Relaxed structures: Zr4RuPd

In Zr4RuPd, every Pd atom was replaced by Ni or Au. Each began in the structure of Zr4RuPd, and the atoms and the lattice relaxed within its symmetry.

Zr4RuPd (P4/mmm), relaxed in PBEsol (VASP):
{"group": "P4/mmm", "cell": {"a": 3.271, "c": 10.608}, "sites": [["Pd", "1d", 0.5, 0.5, 0.5], ["Ru", "1a", 0, 0, 0], ["Zr", "2g", 0, 0, 0.3407], ["Zr", "2h", 0.5, 0.5, 0.1505]]}

Zr4RuNi (P4/mmm), relaxed in PBEsol (VASP):
{"group": "P4/mmm", "cell": {"a": 3.235, "c": 10.445}, "sites": [["Ni", "1d", 0.5, 0.5, 0.5], ["Ru", "1a", 0, 0, 0], ["Zr", "2g", 0, 0, 0.3503], ["Zr", "2h", 0.5, 0.5, 0.1541]]}

Zr4RuAu (P4/mmm), relaxed in PBEsol (VASP):
{"group": "P4/mmm", "cell": {"a": 3.247, "c": 11.086}, "sites": [["Au", "1d", 0.5, 0.5, 0.5], ["Ru", "1a", 0, 0, 0], ["Zr", "2g", 0, 0, 0.3321], ["Zr", "2h", 0.5, 0.5, 0.1452]]}
